Relaxed surfaces of Ti2TaC3 (Cmmm)

Miller indices refer to the conventional cell with roughly a = 13.1 Å, b = 4.4 Å, c = 4.4 Å. A slab's termination, or an adsorbate's site, needn't be the most stable one. Unless it was free, the lattice is the bulk crystal's, which may come from another functional.

A (001) slab (12 C, 4 Ta and 8 Ti atoms), relaxed in r2SCAN with the first 12 atoms held:
24
Lattice="4.3798 0 0 -2.1899 6.5684 0 0 0 21.4625" pbc="T T F"
C 0 2.175 6.146
C 2.19 4.394 6.146
C 2.19 0 6.164
Ti 0 0 6.308
Ta 2.19 2.173 6.322
Ta 0 4.395 6.322
C 0 0 8.388
Ti 2.19 0 8.388
Ti 0 2.169 8.388
C 2.19 2.188 8.388
C 0 4.38 8.388
Ti 2.19 4.4 8.388
Ti 0 0 10.56
C 2.19 0 10.585
C 0 2.172 10.586
Ta 2.19 2.166 10.553
Ta 0 4.402 10.553
C 2.19 4.396 10.586
Ti 2.19 0 12.675
Ti 0 2.177 12.67
Ti 2.19 4.391 12.67
C 0 0 12.764
C 2.19 2.185 12.777
C 0 4.383 12.777

A (001) slab (12 C, 4 Ta and 8 Ti atoms), relaxed in r2SCAN with the first 12 atoms held:
24
Lattice="4.3798 0 0 -2.1899 6.5684 0 0 0 21.4625" pbc="T T F"
C 0 0 6.193
C 2.19 2.183 6.18
C 0 4.385 6.18
Ti 2.19 0 6.285
Ti 0 2.176 6.29
Ti 2.19 4.393 6.29
Ti 0 0 8.388
C 2.19 0 8.388
C 0 2.171 8.388
Ta 2.19 2.165 8.388
Ta 0 4.403 8.388
C 2.19 4.397 8.388
Ti 2.19 0 10.539
Ti 0 2.161 10.536
Ti 2.19 4.408 10.536
C 0 0 10.589
C 2.19 2.186 10.601
C 0 4.382 10.601
Ta 2.19 2.174 12.643
Ta 0 4.395 12.643
Ti 0 0 12.652
C 2.19 0 12.794
C 0 2.174 12.813
C 2.19 4.394 12.813

A (001) slab with H added as an adsorbate (24 C, 1 H, 8 Ta and 16 Ti atoms), relaxed in r2SCAN with the first 24 atoms held:
49
Lattice="2.1899 6.5684 0 -8.7597 0 0 0 0 21.4625" pbc="T T F"
C -4.38 2.175 6.146
C 0 2.175 6.146
C -6.57 4.394 6.146
C -2.19 4.394 6.146
C -6.57 0 6.164
C -2.19 0 6.164
Ti -4.38 0 6.308
Ti 0 0 6.308
Ta -6.57 2.173 6.322
Ta -2.19 2.173 6.322
Ta -4.38 4.395 6.322
Ta 0 4.395 6.322
Ti -6.57 0 8.388
C -4.38 0 8.388
Ti -2.19 0 8.388
C 0 0 8.388
C -6.57 2.188 8.388
Ti -4.38 2.169 8.388
C -2.19 2.188 8.388
Ti 0 2.169 8.388
Ti -6.57 4.4 8.388
C -4.38 4.38 8.388
Ti -2.19 4.4 8.388
C 0 4.38 8.388
Ti 0 0 10.533
Ta -6.574 2.166 10.544
Ta -2.187 2.165 10.538
Ta -4.384 4.403 10.537
Ta 0.004 4.402 10.543
Ti -2.19 6.568 10.55
C -2.192 0 10.596
C -4.381 2.17 10.595
C 0.001 2.174 10.582
C -6.571 4.393 10.581
C -2.189 4.398 10.594
C -4.378 6.568 10.595
Ti -4.387 2.23 12.656
Ti 0.004 2.186 12.661
Ti -2.185 4.336 12.655
Ti -6.577 4.379 12.661
Ti -4.434 6.567 12.656
Ti 0.053 6.566 12.656
C -6.579 2.192 12.776
C -2.183 2.197 12.779
C -4.388 4.37 12.779
C 0.008 4.375 12.775
C -2.191 6.568 12.835
C 2.189 6.567 12.771
H -2.183 6.566 13.953

A (001) slab with H added as an adsorbate (24 C, 1 H, 8 Ta and 16 Ti atoms), relaxed in r2SCAN with the first 24 atoms held:
49
Lattice="2.1899 6.5684 0 -8.7597 0 0 0 0 21.4625" pbc="T T F"
C -4.38 0 6.193
C 0 0 6.193
C -6.57 2.183 6.18
C -2.19 2.183 6.18
C -4.38 4.385 6.18
C 0 4.385 6.18
Ti -6.57 0 6.285
Ti -2.19 0 6.285
Ti -4.38 2.176 6.29
Ti 0 2.176 6.29
Ti -6.57 4.393 6.29
Ti -2.19 4.393 6.29
C -6.57 0 8.388
Ti -4.38 0 8.388
C -2.19 0 8.388
Ti 0 0 8.388
Ta -6.57 2.165 8.388
C -4.38 2.171 8.388
Ta -2.19 2.165 8.388
C 0 2.171 8.388
C -6.57 4.397 8.388
Ta -4.38 4.403 8.388
C -2.19 4.397 8.388
Ta 0 4.403 8.388
Ti -6.57 0 10.53
Ti -2.19 0 10.527
Ti -4.375 2.158 10.526
Ti -0.005 2.16 10.529
Ti -6.574 4.409 10.526
Ti -2.184 4.409 10.529
C -8.754 0 10.598
C -4.385 0 10.598
C -6.573 2.187 10.602
C -2.187 2.188 10.595
C -4.377 4.381 10.602
C -0.002 4.381 10.595
Ti -4.334 0.002 12.637
Ta -6.577 2.221 12.627
Ta -2.183 2.178 12.636
Ta -4.372 4.346 12.627
Ta -0.006 4.391 12.637
Ti 2.146 6.567 12.637
C -2.189 0 12.8
C -4.373 2.185 12.814
C -0.003 2.18 12.804
C -6.574 4.384 12.816
C -2.184 4.389 12.805
C -6.569 0.002 12.927
H -4.393 6.541 14.045
